Relaxed structures from a DFT study of the etch step (*Si)(*SiH)2SiH + HF(g) → (*Si)(*SiH)SiHF + *SiH2 (HF breaking the Si-Si chain bond) on Si(110), with one H on each top Si atom

They can include metastable forms, forms that only their symmetry keeps from distorting, and reference structures, such as a clean host or a free molecule. Many lattices were held, and may come from another functional. Learned potentials proposed many of the starting structures, and made any amorphous part.

A slab (1 F, 25 H and 60 Si atoms), relaxed in r2SCAN+rVV10 with the first 24 atoms held:
86
Lattice="11.531 0 0 0 10.8715 0 0 0 25" pbc="T T F"
H 0 0.874 6
H 3.844 0.874 6
H 7.687 0.874 6
H 1.922 3.203 6
H 5.766 3.203 6
H 9.609 3.203 6
H 0 6.309 6
H 3.844 6.309 6
H 7.687 6.309 6
H 1.922 8.639 6
H 5.766 8.639 6
H 9.609 8.639 6
Si 0 0 7.214
Si 3.844 0 7.214
Si 7.687 0 7.214
Si 1.922 4.077 7.214
Si 5.766 4.077 7.214
Si 9.609 4.077 7.214
Si 0 5.436 7.214
Si 3.844 5.436 7.214
Si 7.687 5.436 7.214
Si 1.922 9.513 7.214
Si 5.766 9.513 7.214
Si 9.609 9.513 7.214
Si 0.001 1.359 9.126
Si 3.844 1.359 9.127
Si 7.687 1.36 9.127
Si 1.922 2.717 9.127
Si 5.765 2.717 9.127
Si 9.61 2.717 9.127
Si 0.001 6.796 9.127
Si 3.844 6.795 9.126
Si 7.688 6.797 9.124
Si 1.923 8.154 9.127
Si 5.765 8.154 9.126
Si 9.61 8.154 9.127
Si 0.002 -0.001 11.043
Si 3.845 0.002 11.045
Si 7.687 0.001 11.045
Si 1.923 4.075 11.045
Si 5.765 4.077 11.044
Si 9.611 4.076 11.044
Si 0.002 5.434 11.044
Si 3.844 5.435 11.042
Si 7.688 5.433 11.037
Si 1.924 9.513 11.045
Si 5.766 9.514 11.043
Si 9.61 9.515 11.044
Si 7.688 6.804 12.945
Si 0.003 1.356 12.963
Si 3.847 1.36 12.966
Si 7.685 1.361 12.964
Si 1.924 2.716 12.964
Si 5.766 2.725 12.969
Si 9.612 2.713 12.96
Si 0.002 6.794 12.961
Si 3.844 6.791 12.961
Si 1.924 8.153 12.963
Si 5.762 8.155 12.961
Si 9.614 8.155 12.961
Si 7.695 5.414 14.832
Si 1.925 4.083 14.872
Si 5.758 4.092 14.884
Si 9.62 4.081 14.868
Si 0.005 5.428 14.871
Si 3.839 5.436 14.879
Si 1.924 9.518 14.873
Si 5.767 9.519 14.872
Si 9.61 9.521 14.871
Si 0.002 10.86 14.873
Si 3.845 10.86 14.873
Si 7.688 10.862 14.871
H 7.744 6.327 16.03
H 0 0.862 16.084
H 3.846 0.861 16.086
H 7.689 0.861 16.085
H 1.922 3.212 16.086
H 5.783 3.22 16.094
H 9.599 3.218 16.087
H -0.001 6.299 16.084
H 3.825 6.317 16.082
H 1.925 8.646 16.086
H 5.77 8.641 16.083
H 9.605 8.646 16.082
H 6.63 6.137 17.279
F 5.99 5.921 17.92

A slab (1 F, 25 H and 60 Si atoms), relaxed in r2SCAN+rVV10 with the first 24 atoms held:
86
Lattice="11.531 0 0 0 10.8715 0 0 0 25" pbc="T T F"
H 0 0.874 6
H 3.844 0.874 6
H 7.687 0.874 6
H 1.922 3.203 6
H 5.766 3.203 6
H 9.609 3.203 6
H 0 6.309 6
H 3.844 6.309 6
H 7.687 6.309 6
H 1.922 8.639 6
H 5.766 8.639 6
H 9.609 8.639 6
Si 0 0 7.214
Si 3.844 0 7.214
Si 7.687 0 7.214
Si 1.922 4.077 7.214
Si 5.766 4.077 7.214
Si 9.609 4.077 7.214
Si 0 5.436 7.214
Si 3.844 5.436 7.214
Si 7.687 5.436 7.214
Si 1.922 9.513 7.214
Si 5.766 9.513 7.214
Si 9.609 9.513 7.214
Si 0.011 1.369 9.118
Si 3.844 1.361 9.127
Si 7.683 1.364 9.124
Si 1.929 2.724 9.125
Si 5.767 2.724 9.141
Si 9.61 2.712 9.125
Si 3.844 6.793 9.132
Si 7.684 6.793 9.129
Si 11.527 6.79 9.124
Si 1.916 8.146 9.122
Si 5.764 8.152 9.123
Si 9.609 8.153 9.124
Si 0.013 0.026 11.039
Si 7.681 0.007 11.039
Si 1.928 4.073 11.048
Si 9.604 4.067 11.044
Si 7.694 5.432 11.048
Si 11.526 5.42 11.033
Si 1.914 9.496 11.041
Si 5.758 9.519 11.033
Si 9.625 9.556 11.009
Si 3.825 10.856 11.032
Si 5.765 4.075 11.079
Si 3.848 5.431 11.052
Si 11.52 6.791 12.932
Si 7.744 6.871 12.898
Si 1.932 8.104 12.942
Si 5.786 8.157 12.94
Si 9.653 8.219 12.915
Si 3.815 1.304 12.969
Si 7.677 1.339 12.976
Si 11.52 1.39 12.961
Si 1.923 2.722 12.973
Si 5.741 2.668 12.976
Si 9.572 2.732 12.98
Si 3.884 6.77 12.981
Si 0.026 0.008 14.849
Si 11.478 5.434 14.842
Si 1.891 9.458 14.84
Si 1.871 4.122 14.862
Si 9.54 4.116 14.883
Si 3.83 5.419 14.914
Si 5.782 9.483 14.867
Si 9.639 9.552 14.853
Si 3.821 10.761 14.866
Si 7.689 10.847 14.885
Si 7.959 5.843 14.97
Si 5.239 3.545 15.098
H 6.586 5.607 15.473
H 4.29 2.567 15.679
H 8.537 6.842 15.909
H 3.764 0.663 16.137
H 0.062 0.86 16.076
H 7.68 0.85 16.095
H 1.842 3.259 16.082
H 9.538 3.279 16.117
H 3.838 6.274 16.138
H 11.491 6.314 16.05
H 1.852 8.597 16.061
H 5.792 8.586 16.063
H 9.7 8.696 16.071
F 6.459 3.441 16.154

A slab (1 F, 25 H and 60 Si atoms), relaxed in r2SCAN+rVV10 with the first 24 atoms held:
86
Lattice="11.531 0 0 0 10.8715 0 0 0 25" pbc="T T F"
H 0 0.874 6
H 3.844 0.874 6
H 7.687 0.874 6
H 1.922 3.203 6
H 5.766 3.203 6
H 9.609 3.203 6
H 0 6.309 6
H 3.844 6.309 6
H 7.687 6.309 6
H 1.922 8.639 6
H 5.766 8.639 6
H 9.609 8.639 6
Si 0 0 7.214
Si 3.844 0 7.214
Si 7.687 0 7.214
Si 1.922 4.077 7.214
Si 5.766 4.077 7.214
Si 9.609 4.077 7.214
Si 0 5.436 7.214
Si 3.844 5.436 7.214
Si 7.687 5.436 7.214
Si 1.922 9.513 7.214
Si 5.766 9.513 7.214
Si 9.609 9.513 7.214
Si 0 1.359 9.126
Si 3.843 1.36 9.126
Si 7.687 1.36 9.126
Si 1.921 2.717 9.126
Si 5.765 2.718 9.127
Si 9.609 2.717 9.127
Si 0 6.796 9.126
Si 3.843 6.795 9.125
Si 7.687 6.796 9.124
Si 1.922 8.154 9.127
Si 5.765 8.154 9.126
Si 9.609 8.154 9.127
Si 0 0 11.043
Si 3.843 0.002 11.045
Si 7.685 0.002 11.045
Si 1.921 4.075 11.044
Si 5.764 4.077 11.045
Si 9.609 4.076 11.044
Si 0 5.434 11.043
Si 3.842 5.435 11.041
Si 7.687 5.433 11.038
Si 1.922 9.514 11.044
Si 5.764 9.514 11.043
Si 9.608 9.516 11.043
Si 7.686 6.804 12.947
Si 0.001 1.357 12.962
Si 3.845 1.359 12.966
Si 7.684 1.36 12.965
Si 1.922 2.717 12.963
Si 5.764 2.724 12.968
Si 9.609 2.713 12.961
Si 0 6.795 12.959
Si 3.84 6.792 12.958
Si 1.921 8.154 12.96
Si 5.759 8.154 12.959
Si 9.612 8.156 12.96
Si 7.693 5.414 14.836
Si 1.922 4.084 14.871
Si 5.754 4.093 14.882
Si 9.619 4.082 14.869
Si 0.004 5.43 14.87
Si 3.834 5.438 14.875
Si 1.922 9.518 14.871
Si 5.765 9.516 14.872
Si 9.61 9.522 14.869
Si 0.002 10.861 14.871
Si 3.844 10.859 14.873
Si 7.685 10.86 14.872
H 7.741 6.318 16.041
H 0 0.863 16.083
H 3.845 0.86 16.086
H 7.685 0.859 16.086
H 1.919 3.212 16.084
H 5.774 3.226 16.097
H 9.602 3.217 16.087
H 3.824 6.318 16.079
H 11.529 6.301 16.083
H 1.921 8.645 16.083
H 5.766 8.637 16.082
H 9.609 8.647 16.081
H 6.577 6.266 17.266
F 5.935 6.208 17.937

A slab (1 F, 25 H and 60 Si atoms), relaxed in r2SCAN+rVV10 with the first 24 atoms held:
86
Lattice="11.531 0 0 0 10.8715 0 0 0 25" pbc="T T F"
H 0 0.874 6
H 3.844 0.874 6
H 7.687 0.874 6
H 1.922 3.203 6
H 5.766 3.203 6
H 9.609 3.203 6
H 0 6.309 6
H 3.844 6.309 6
H 7.687 6.309 6
H 1.922 8.639 6
H 5.766 8.639 6
H 9.609 8.639 6
Si 0 0 7.214
Si 3.844 0 7.214
Si 7.687 0 7.214
Si 1.922 4.077 7.214
Si 5.766 4.077 7.214
Si 9.609 4.077 7.214
Si 0 5.436 7.214
Si 3.844 5.436 7.214
Si 7.687 5.436 7.214
Si 1.922 9.513 7.214
Si 5.766 9.513 7.214
Si 9.609 9.513 7.214
Si -0.001 1.359 9.126
Si 3.843 1.359 9.126
Si 7.687 1.359 9.126
Si 1.921 2.717 9.126
Si 5.765 2.717 9.126
Si 9.609 2.718 9.127
Si -0.001 6.795 9.127
Si 3.843 6.796 9.124
Si 7.687 6.795 9.126
Si 1.921 8.153 9.127
Si 5.765 8.153 9.126
Si 9.609 8.153 9.127
Si 3.843 0 11.043
Si 7.688 0 11.043
Si 11.53 0 11.044
Si 1.919 4.076 11.043
Si 5.765 4.077 11.044
Si 9.608 4.076 11.045
Si 3.842 5.433 11.038
Si 7.687 5.435 11.043
Si 11.529 5.435 11.044
Si 1.921 9.514 11.044
Si 5.765 9.514 11.042
Si 9.609 9.512 11.045
Si 3.842 6.803 12.948
Si 3.842 1.358 12.962
Si 7.687 1.358 12.962
Si 11.53 1.358 12.963
Si 1.92 2.717 12.96
Si 5.765 2.715 12.961
Si 9.608 2.718 12.964
Si 7.687 6.794 12.96
Si 11.529 6.792 12.963
Si 1.917 8.155 12.962
Si 5.768 8.155 12.959
Si 9.609 8.153 12.963
Si 3.844 5.409 14.835
Si 1.915 4.076 14.875
Si 5.772 4.08 14.873
Si 9.61 4.085 14.873
Si 0 5.427 14.875
Si 7.689 5.428 14.87
Si 1.92 9.521 14.872
Si 5.763 9.522 14.868
Si 9.607 9.52 14.872
Si 3.841 10.863 14.871
Si 7.685 10.861 14.87
Si 11.529 10.861 14.873
H 3.852 6.316 16.039
H -0.001 0.863 16.085
H 3.842 0.864 16.084
H 7.683 0.863 16.083
H 1.932 3.205 16.086
H 5.755 3.216 16.09
H 9.606 3.213 16.086
H 0.003 6.3 16.087
H 7.684 6.301 16.082
H 1.923 8.645 16.083
H 5.762 8.645 16.079
H 9.606 8.647 16.084
H 3.524 5.493 17.527
F 3.333 4.921 18.234

A slab (1 F, 25 H and 60 Si atoms), relaxed in r2SCAN+rVV10 with the first 24 atoms held:
86
Lattice="11.531 0 0 0 10.8715 0 0 0 25" pbc="T T F"
H 0 0.874 6
H 3.844 0.874 6
H 7.687 0.874 6
H 1.922 3.203 6
H 5.766 3.203 6
H 9.609 3.203 6
H 0 6.309 6
H 3.844 6.309 6
H 7.687 6.309 6
H 1.922 8.639 6
H 5.766 8.639 6
H 9.609 8.639 6
Si 0 0 7.214
Si 3.844 0 7.214
Si 7.687 0 7.214
Si 1.922 4.077 7.214
Si 5.766 4.077 7.214
Si 9.609 4.077 7.214
Si 0 5.436 7.214
Si 3.844 5.436 7.214
Si 7.687 5.436 7.214
Si 1.922 9.513 7.214
Si 5.766 9.513 7.214
Si 9.609 9.513 7.214
Si 0 1.359 9.127
Si 3.844 1.359 9.126
Si 7.686 1.359 9.126
Si 1.922 2.717 9.127
Si 5.765 2.718 9.126
Si 9.609 2.716 9.124
Si 0 6.796 9.125
Si 3.844 6.796 9.126
Si 7.687 6.796 9.127
Si 1.922 8.153 9.127
Si 5.766 8.154 9.127
Si 9.609 8.153 9.127
Si 3.844 0 11.044
Si 7.687 -0.001 11.043
Si 1.922 4.078 11.044
Si 5.765 4.078 11.042
Si 9.609 4.079 11.037
Si 0.001 5.436 11.042
Si 3.844 5.437 11.044
Si 7.686 5.436 11.044
Si 1.923 9.513 11.043
Si 5.766 9.512 11.046
Si 9.608 9.512 11.046
Si 0 10.869 11.043
Si 9.609 2.71 12.946
Si 0.003 1.357 12.96
Si 3.844 1.359 12.962
Si 7.682 1.359 12.961
Si 1.922 2.719 12.962
Si 5.763 2.721 12.96
Si 0.001 6.801 12.956
Si 3.845 6.795 12.963
Si 7.687 6.79 12.967
Si 1.924 8.155 12.961
Si 5.767 8.154 12.966
Si 9.607 8.153 12.965
Si 9.617 4.105 14.83
Si 1.924 4.086 14.871
Si 5.759 4.075 14.878
Si 0.011 5.437 14.865
Si 3.846 5.427 14.871
Si 7.677 5.422 14.881
Si 1.922 9.521 14.871
Si 5.765 9.525 14.874
Si 9.607 9.523 14.873
Si 0 10.862 14.87
Si 3.842 10.865 14.872
Si 7.687 10.867 14.872
H 9.666 3.201 16.037
H 0 0.864 16.082
H 3.837 0.867 16.084
H 7.689 0.874 16.082
H 1.912 3.216 16.086
H 5.749 3.194 16.081
H 3.843 6.3 16.084
H 7.698 6.291 16.095
H 11.523 6.302 16.083
H 1.921 8.648 16.083
H 5.767 8.653 16.087
H 9.606 8.652 16.087
H 8.515 3.375 17.235
F 7.874 3.479 17.902

A slab (1 F, 25 H and 60 Si atoms), relaxed in r2SCAN+rVV10 with the first 24 atoms held:
86
Lattice="11.531 0 0 0 10.8715 0 0 0 25" pbc="T T F"
H 0 0.874 6
H 3.844 0.874 6
H 7.687 0.874 6
H 1.922 3.203 6
H 5.766 3.203 6
H 9.609 3.203 6
H 0 6.309 6
H 3.844 6.309 6
H 7.687 6.309 6
H 1.922 8.639 6
H 5.766 8.639 6
H 9.609 8.639 6
Si 0 0 7.214
Si 3.844 0 7.214
Si 7.687 0 7.214
Si 1.922 4.077 7.214
Si 5.766 4.077 7.214
Si 9.609 4.077 7.214
Si 0 5.436 7.214
Si 3.844 5.436 7.214
Si 7.687 5.436 7.214
Si 1.922 9.513 7.214
Si 5.766 9.513 7.214
Si 9.609 9.513 7.214
Si 0.011 1.368 9.119
Si 3.844 1.361 9.127
Si 7.684 1.364 9.124
Si 1.928 2.723 9.124
Si 5.766 2.723 9.139
Si 9.61 2.713 9.126
Si 3.844 6.794 9.131
Si 7.684 6.793 9.129
Si 11.526 6.789 9.124
Si 1.915 8.146 9.122
Si 5.764 8.152 9.123
Si 9.609 8.153 9.125
Si 0.013 0.025 11.04
Si 7.682 0.005 11.038
Si 1.928 4.074 11.047
Si 9.604 4.068 11.044
Si 7.693 5.432 11.05
Si 11.526 5.421 11.034
Si 1.913 9.495 11.041
Si 5.759 9.518 11.032
Si 9.626 9.554 11.012
Si 3.825 10.853 11.029
Si 5.764 4.076 11.075
Si 3.848 5.432 11.051
Si 11.519 6.789 12.935
Si 7.737 6.865 12.906
Si 1.93 8.103 12.943
Si 5.784 8.158 12.942
Si 9.649 8.215 12.919
Si 3.814 1.301 12.964
Si 7.677 1.34 12.973
Si 11.52 1.394 12.96
Si 1.925 2.722 12.97
Si 5.739 2.664 12.966
Si 9.572 2.734 12.981
Si 3.884 6.771 12.981
Si 0.027 0.013 14.846
Si 11.488 5.43 14.843
Si 1.89 9.46 14.839
Si 1.883 4.119 14.861
Si 9.548 4.115 14.887
Si 3.841 5.419 14.913
Si 5.781 9.486 14.868
Si 9.64 9.559 14.852
Si 3.82 10.762 14.863
Si 7.688 10.851 14.884
Si 7.983 5.858 14.988
Si 5.249 3.543 15.088
H 6.634 5.658 15.566
H 4.31 2.569 15.691
H 8.621 6.868 15.874
H 3.759 0.668 16.132
H 0.064 0.864 16.075
H 7.678 0.855 16.092
H 1.855 3.256 16.08
H 9.548 3.274 16.119
F 6.491 3.448 16.119
H 3.845 6.271 16.139
H 11.502 6.309 16.052
H 1.849 8.601 16.061
H 5.793 8.589 16.064
H 9.705 8.715 16.078

A slab (1 F, 25 H and 60 Si atoms), relaxed in r2SCAN+rVV10 with the first 24 atoms held:
86
Lattice="11.531 0 0 0 10.8715 0 0 0 25" pbc="T T F"
H 0 0.874 6
H 3.844 0.874 6
H 7.687 0.874 6
H 1.922 3.203 6
H 5.766 3.203 6
H 9.609 3.203 6
H 0 6.31 6
H 3.844 6.31 6
H 7.687 6.31 6
H 1.922 8.639 6
H 5.766 8.639 6
H 9.609 8.639 6
Si 0 0 7.214
Si 3.844 0 7.214
Si 7.687 0 7.214
Si 1.922 4.077 7.214
Si 5.766 4.077 7.214
Si 9.609 4.077 7.214
Si 0 5.436 7.214
Si 3.844 5.436 7.214
Si 7.687 5.436 7.214
Si 1.922 9.513 7.214
Si 5.766 9.513 7.214
Si 9.609 9.513 7.214
Si 3.847 1.364 9.124
Si 7.687 1.361 9.127
Si 11.52 1.369 9.119
Si 1.921 2.713 9.126
Si 5.764 2.724 9.14
Si 9.602 2.724 9.125
Si 0.004 6.79 9.124
Si 3.847 6.793 9.13
Si 7.687 6.794 9.131
Si 9.616 8.146 9.122
Si 1.922 8.154 9.125
Si 5.767 8.152 9.124
Si 3.849 0.006 11.039
Si 11.518 0.027 11.04
Si 1.926 4.068 11.044
Si 9.602 4.075 11.048
Si 0.005 5.421 11.035
Si 3.837 5.432 11.05
Si 5.772 9.519 11.033
Si 9.618 9.496 11.041
Si 1.905 9.555 11.011
Si 7.706 10.854 11.03
Si 5.766 4.077 11.076
Si 7.683 5.432 11.052
Si 0.011 6.791 12.934
Si 3.791 6.867 12.904
Si 9.6 8.105 12.943
Si 1.88 8.217 12.918
Si 5.745 8.159 12.942
Si 3.854 1.34 12.974
Si 7.716 1.303 12.965
Si 0.009 1.393 12.961
Si 1.958 2.734 12.98
Si 5.79 2.666 12.968
Si 9.605 2.723 12.971
Si 7.646 6.773 12.981
Si 11.502 0.013 14.848
Si 0.045 5.432 14.843
Si 9.639 9.461 14.84
Si 1.985 4.116 14.886
Si 9.651 4.121 14.861
Si 7.694 5.422 14.912
Si 5.748 9.486 14.869
Si 1.89 9.559 14.853
Si 7.709 10.764 14.865
Si 3.842 10.85 14.885
Si 3.554 5.854 14.984
Si 6.289 3.545 15.088
H 4.909 5.646 15.546
H 7.232 2.57 15.682
H 2.93 6.862 15.883
H 7.769 0.668 16.134
H 3.851 0.855 16.093
H 11.466 0.864 16.076
H 1.985 3.276 16.118
H 9.678 3.259 16.081
F 5.056 3.447 16.13
H 0.032 6.311 16.052
H 7.686 6.274 16.138
H 5.738 8.59 16.065
H 9.679 8.601 16.062
H 1.826 8.711 16.076
